Relaxed surfaces of Al2Cu3Te5 (Cmc21)

Miller indices refer to the conventional cell with roughly a = 4.1 Å, b = 37.0 Å, c = 7.0 Å. A slab's termination, or an adsorbate's site, needn't be the most stable one. Unless it was free, the lattice is the bulk crystal's, which may come from another functional.

A (010) slab (4 Al, 6 Cu and 10 Te atoms), relaxed in RPBE with the first 12 atoms held:
20
Lattice="4.2611 0 0 0 7.1488 0 0 0 30.6196" pbc="T T F"
Cu 2.131 7.098 10.924
Te 2.131 4.484 10.967
Te 0 0.909 12.077
Cu 0 3.523 12.121
Te 0 4.42 14.585
Al 0 7.084 14.562
Cu 2.131 3.58 15.823
Te 2.131 0.923 15.915
Te 2.131 4.516 18.318
Cu 2.131 7.146 18.387
Te 0 0.92 19.603
Al 0 3.61 19.689
Te 0 4.371 6.99
Cu 0 6.783 7.802
Al 2.131 3.578 8.436
Te 2.131 0.881 8.467
Al 0 0.116 22.145
Te 0 4.53 22.199
Cu 2.131 3.239 22.774
Te 2.131 0.843 23.602

A (010) slab with H added as an adsorbate (8 Al, 12 Cu, 1 H and 20 Te atoms), relaxed in RPBE with the first 32 atoms held:
41
Lattice="4.2611 7.1488 0 -4.2611 7.1488 0 0 0 30.6196" pbc="T T F"
Te -2.131 7.992 5.768
Te 2.131 7.992 5.768
Cu -2.131 10.388 6.595
Cu 2.131 10.388 6.595
Al 0 0.116 7.224
Te 0 4.53 7.171
Al 0 7.264 7.224
Te 0 11.678 7.171
Al 0 3.61 9.681
Al 0 10.758 9.681
Te 0 0.92 9.766
Te 0 8.068 9.766
Cu -2.131 7.146 10.983
Cu 2.131 7.146 10.983
Te -2.131 4.516 11.052
Te 2.131 4.516 11.052
Cu -2.131 3.58 13.547
Cu 2.131 3.58 13.547
Te -2.131 8.072 13.455
Te 2.131 8.072 13.455
Te 0 4.42 14.784
Al 0 7.084 14.808
Te 0 11.569 14.784
Al 0 14.233 14.808
Cu 0 3.523 17.249
Cu 0 10.672 17.249
Te 0 0.909 17.292
Te 0 8.058 17.292
Te -2.131 4.484 18.402
Te 2.131 4.484 18.402
Cu -2.131 7.098 18.446
Cu 2.131 7.098 18.446
Al -2.13 3.627 20.921
Al 2.13 3.627 20.921
Te -2.022 8.048 20.923
Te 2.022 8.048 20.923
H 0 1.234 21.275
Cu 0 14.036 21.559
Cu 0 6.735 21.777
Te 0 11.62 22.35
Te 0 4.294 22.434

A (010) slab with H added as an adsorbate (8 Al, 12 Cu, 1 H and 20 Te atoms), relaxed in RPBE with the first 32 atoms held:
41
Lattice="4.2611 7.1488 0 -4.2611 7.1488 0 0 0 30.6196" pbc="T T F"
Te -2.131 7.992 5.768
Te 2.131 7.992 5.768
Cu -2.131 10.388 6.595
Cu 2.131 10.388 6.595
Al 0 0.116 7.224
Te 0 4.53 7.171
Al 0 7.264 7.224
Te 0 11.678 7.171
Al 0 3.61 9.681
Al 0 10.758 9.681
Te 0 0.92 9.766
Te 0 8.068 9.766
Cu -2.131 7.146 10.983
Cu 2.131 7.146 10.983
Te -2.131 4.516 11.052
Te 2.131 4.516 11.052
Cu -2.131 3.58 13.547
Cu 2.131 3.58 13.547
Te -2.131 8.072 13.455
Te 2.131 8.072 13.455
Te 0 4.42 14.784
Al 0 7.084 14.808
Te 0 11.569 14.784
Al 0 14.233 14.808
Cu 0 3.523 17.249
Cu 0 10.672 17.249
Te 0 0.909 17.292
Te 0 8.058 17.292
Te -2.131 4.484 18.402
Te 2.131 4.484 18.402
Cu -2.131 7.098 18.446
Cu 2.131 7.098 18.446
Al 2.123 3.591 20.915
Al -2.16 3.681 20.933
Te -2.032 8.037 20.926
Te 1.977 8.074 20.916
H -0.437 1.219 21.456
Cu 0.029 14.027 21.552
Cu -0.042 6.727 21.796
Te -0.005 4.283 22.432
Te -0.033 11.62 22.36

A (010) slab with H added as an adsorbate (8 Al, 12 Cu, 1 H and 20 Te atoms), relaxed in RPBE with the first 32 atoms held:
41
Lattice="4.2611 7.1488 0 -4.2611 7.1488 0 0 0 30.6196" pbc="T T F"
Te -2.131 7.992 5.768
Te 2.131 7.992 5.768
Cu -2.131 10.388 6.595
Cu 2.131 10.388 6.595
Al 0 0.116 7.224
Te 0 4.53 7.171
Al 0 7.264 7.224
Te 0 11.678 7.171
Al 0 3.61 9.681
Al 0 10.758 9.681
Te 0 0.92 9.766
Te 0 8.068 9.766
Cu -2.131 7.146 10.983
Cu 2.131 7.146 10.983
Te -2.131 4.516 11.052
Te 2.131 4.516 11.052
Cu -2.131 3.58 13.547
Cu 2.131 3.58 13.547
Te -2.131 8.072 13.455
Te 2.131 8.072 13.455
Te 0 4.42 14.784
Al 0 7.084 14.808
Te 0 11.569 14.784
Al 0 14.233 14.808
Cu 0 3.523 17.249
Cu 0 10.672 17.249
Te 0 0.909 17.292
Te 0 8.058 17.292
Te -2.131 4.484 18.402
Te 2.131 4.484 18.402
Cu -2.131 7.098 18.446
Cu 2.131 7.098 18.446
Al -1.94 10.627 20.834
Al 1.94 10.627 20.834
Te -2.164 8.006 20.949
Te 2.164 8.006 20.949
Cu 0 13.938 21.705
Cu 0 7.06 21.776
Te 0 4.5 22.016
Te 0 11.507 22.449
H 0 3.867 23.581

A (010) slab with CO added as an adsorbate (8 Al, 1 C, 12 Cu, 1 O and 20 Te atoms), relaxed in RPBE with the first 32 atoms held:
42
Lattice="4.2611 7.1488 0 -4.2611 7.1488 0 0 0 30.6196" pbc="T T F"
Te 0 4.371 5.74
Te 0 11.52 5.74
Cu 0 6.783 6.552
Cu 0 13.932 6.552
Al -2.131 3.578 7.186
Al 2.131 3.578 7.186
Te -2.131 8.03 7.217
Te 2.131 8.03 7.217
Te -2.131 4.484 9.717
Te 2.131 4.484 9.717
Cu -2.131 7.098 9.674
Cu 2.131 7.098 9.674
Te 0 0.909 10.827
Te 0 8.058 10.827
Cu 0 3.523 10.871
Cu 0 10.672 10.871
Te 0 4.42 13.335
Al 0 7.084 13.312
Te 0 11.569 13.335
Al 0 14.233 13.312
Cu -2.131 3.58 14.573
Cu 2.131 3.58 14.573
Te -2.131 8.072 14.665
Te 2.131 8.072 14.665
Te -2.131 4.516 17.068
Te 2.131 4.516 17.068
Cu -2.131 7.146 17.137
Cu 2.131 7.146 17.137
Te 0 0.92 18.353
Al 0 3.61 18.439
Te 0 8.068 18.353
Al 0 10.758 18.439
Al 0.006 0.117 20.898
Te 0.045 4.532 20.943
Al -0.007 7.266 20.898
Te -0.047 11.68 20.944
Cu 2.13 10.449 21.487
Te -2.131 8.024 22.332
Te 2.13 8.043 22.322
Cu -2.132 10.692 22.278
C 2.11 4.13 24.05
O 2.09 4.424 25.161

A (010) slab with CO added as an adsorbate (8 Al, 1 C, 12 Cu, 1 O and 20 Te atoms), relaxed in RPBE with the first 32 atoms held:
42
Lattice="4.2611 7.1488 0 -4.2611 7.1488 0 0 0 30.6196" pbc="T T F"
Te -2.131 7.992 5.768
Te 2.131 7.992 5.768
Cu -2.131 10.388 6.595
Cu 2.131 10.388 6.595
Al 0 0.116 7.224
Te 0 4.53 7.171
Al 0 7.264 7.224
Te 0 11.678 7.171
Al 0 3.61 9.681
Al 0 10.758 9.681
Te 0 0.92 9.766
Te 0 8.068 9.766
Cu -2.131 7.146 10.983
Cu 2.131 7.146 10.983
Te -2.131 4.516 11.052
Te 2.131 4.516 11.052
Cu -2.131 3.58 13.547
Cu 2.131 3.58 13.547
Te -2.131 8.072 13.455
Te 2.131 8.072 13.455
Te 0 4.42 14.784
Al 0 7.084 14.808
Te 0 11.569 14.784
Al 0 14.233 14.808
Cu 0 3.523 17.249
Cu 0 10.672 17.249
Te 0 0.909 17.292
Te 0 8.058 17.292
Te -2.131 4.484 18.402
Te 2.131 4.484 18.402
Cu -2.131 7.098 18.446
Cu 2.131 7.098 18.446
Te -2.193 8.014 20.901
Te 2.189 8.015 20.9
Al -2.129 10.712 20.934
Al 2.127 10.713 20.934
Cu -0.001 6.836 21.516
Te -0.001 4.414 22.342
Te -0.001 11.568 22.325
Cu -0.002 14.245 22.303
C -0.031 0.58 24.065
O -0.059 0.933 25.157

A (010) slab (8 Al, 12 Cu and 20 Te atoms), relaxed in RPBE with the first 32 atoms held:
40
Lattice="4.2611 7.1488 0 -4.2611 7.1488 0 0 0 30.6196" pbc="T T F"
Te 0 4.371 5.74
Te 0 11.52 5.74
Cu 0 6.783 6.552
Cu 0 13.932 6.552
Al -2.131 3.578 7.186
Al 2.131 3.578 7.186
Te -2.131 8.03 7.217
Te 2.131 8.03 7.217
Te -2.131 4.484 9.717
Te 2.131 4.484 9.717
Cu -2.131 7.098 9.674
Cu 2.131 7.098 9.674
Te 0 0.909 10.827
Te 0 8.058 10.827
Cu 0 3.523 10.871
Cu 0 10.672 10.871
Te 0 4.42 13.335
Al 0 7.084 13.312
Te 0 11.569 13.335
Al 0 14.233 13.312
Cu -2.131 3.58 14.573
Cu 2.131 3.58 14.573
Te -2.131 8.072 14.665
Te 2.131 8.072 14.665
Te -2.131 4.516 17.068
Te 2.131 4.516 17.068
Cu -2.131 7.146 17.137
Cu 2.131 7.146 17.137
Te 0 0.92 18.353
Al 0 3.61 18.439
Te 0 8.068 18.353
Al 0 10.758 18.439
Al -0.001 0.119 20.896
Te 0.002 4.536 20.948
Al 0.001 7.268 20.896
Te -0.003 11.685 20.948
Cu -2.131 10.4 21.543
Cu 2.13 10.4 21.519
Te 2.131 8.004 22.349
Te -2.131 7.997 22.352
